Relaxed structures: Al0.9375Ga0.0625As0.375Sb0.625/In0.5Ga0.5Sb on GaSb(001)

Each layer is strained to the substrate's lattice, and an alloy is one quasirandom cell.

Bulk Al0.9375Ga0.0625As0.375Sb0.625, strained in its (001) plane (15 Al, 6 As, 1 Ga and 10 Sb atoms), relaxed in r2SCAN+rVV10:
32
Lattice="8.6394 0 0 0 8.6394 0 0 0 11.6675" pbc="T T T"
Al 0.108 4.317 0.634
Al 0.016 0.004 0.725
Al 4.195 4.32 0.784
Al 4.32 0 0.88
As 2.132 0.002 2.119
As 6.517 0 2.11
As 2.115 4.319 2.128
Sb 6.506 4.319 2.133
Al 2.143 2.152 3.443
Al 2.142 6.488 3.444
Al 6.492 2.031 3.548
Al 6.492 6.608 3.548
Sb 0.034 2.119 5.04
Sb 4.282 2.121 5.047
Sb 0.032 6.52 5.045
Sb 4.284 6.518 5.05
Al 0.005 4.317 6.508
Al 0.12 0.003 6.629
Al 4.317 4.317 6.564
Al 4.189 0.002 6.677
As 2.118 0 8.094
Sb 6.51 0.002 8.077
Sb 2.126 4.319 8.087
Sb 6.518 4.317 8.087
Al 2.047 2.044 9.521
Al 2.049 6.595 9.521
Ga 6.588 2.152 9.615
Al 6.606 6.486 9.633
As 0.036 2.128 11.008
Sb 4.296 2.127 10.982
As 0.046 6.512 11.015
Sb 4.292 6.513 10.982

A superlattice of the two layers (23 Al, 9 As, 13 Ga, 12 In and 39 Sb atoms), relaxed in r2SCAN:
96
Lattice="8.6394 0 0 0 8.6394 0 0 0 37.0691" pbc="T T T"
Al 0.085 4.337 0.708
Al 4.225 4.338 0.729
Al 4.321 8.618 0.752
Al 8.633 8.618 0.766
As 2.157 4.339 2.111
As 2.167 8.614 2.08
As 6.467 8.632 2.101
Sb 6.474 4.321 2.173
Al 2.171 2.145 3.407
Al 2.17 6.489 3.444
Al 6.463 2.017 3.55
Al 6.463 6.616 3.56
Sb 0.042 2.112 4.994
Sb 0.034 6.523 5.015
Sb 4.272 2.115 5.06
Sb 4.28 6.519 5.08
Al 0.006 4.311 6.476
Al 0.122 0.004 6.602
Al 4.315 4.311 6.574
Al 4.182 0.003 6.689
As 2.105 0 8.081
Sb 6.517 0.001 8.063
Sb 2.115 4.317 8.077
Sb 6.528 4.312 8.077
Al 2.042 2.04 9.507
Al 2.044 6.597 9.506
Ga 6.595 2.145 9.606
Al 6.612 6.487 9.622
As 0.042 2.123 10.999
Sb 4.292 2.116 10.962
As 0.051 6.515 11.008
Sb 4.287 6.524 10.966
Al 0.119 4.313 12.285
Al 0.022 0.006 12.39
Al 4.181 4.317 12.411
Al 4.316 0.003 12.552
Sb 6.496 4.319 13.731
As 2.126 0.01 13.809
As 6.527 0.003 13.775
As 2.124 4.311 13.786
Al 2.144 2.163 15.144
Al 2.144 6.478 15.109
Al 6.499 2.065 15.174
Al 6.5 6.577 15.169
Sb 4.324 2.139 16.705
Sb 0 2.21 16.708
Sb 0.017 6.44 16.679
Sb 4.308 6.501 16.674
Ga 4.337 4.333 18.209
Ga 8.613 4.338 18.25
Ga 4.313 8.626 18.257
In 0.01 8.632 18.38
Sb 2.168 4.325 19.719
Sb 6.462 4.388 19.802
Sb 2.301 0.005 19.919
Sb 6.345 8.563 19.938
In 6.429 2.2 21.543
Ga 6.423 6.433 21.48
In 2.22 2.232 21.554
In 2.205 6.417 21.552
Sb 8.517 6.469 23.071
Sb 0.003 2.155 23.211
Sb 4.437 6.375 23.216
Sb 4.328 2.277 23.359
Ga 4.374 4.373 24.916
In 8.604 4.36 24.885
In 4.357 8.601 24.9
In 8.592 8.585 24.885
Sb 2.261 4.426 26.473
Sb 6.394 4.325 26.589
Sb 2.152 8.534 26.587
Sb 6.477 0.005 26.701
In 2.197 2.198 28.159
Ga 6.442 2.202 28.168
Ga 2.198 6.441 28.159
Ga 6.449 6.446 28.158
Sb 8.637 6.376 29.628
Sb 8.536 2.28 29.737
Sb 4.331 6.468 29.744
Sb 4.424 2.161 29.856
Ga 4.353 4.353 31.344
Ga 8.593 4.369 31.329
Ga 4.383 8.595 31.327
In 8.586 8.61 31.284
Sb 2.244 0.002 32.825
Sb 2.148 4.325 32.8
Sb 6.477 4.429 32.935
Sb 6.405 8.53 33.015
In 2.173 2.158 34.547
In 2.166 6.487 34.547
In 6.469 2.184 34.596
Ga 6.46 6.454 34.635
Sb 4.37 6.475 36.244
Sb 8.578 6.492 36.224
Sb 0.022 2.143 36.305
Sb 4.298 2.16 36.325
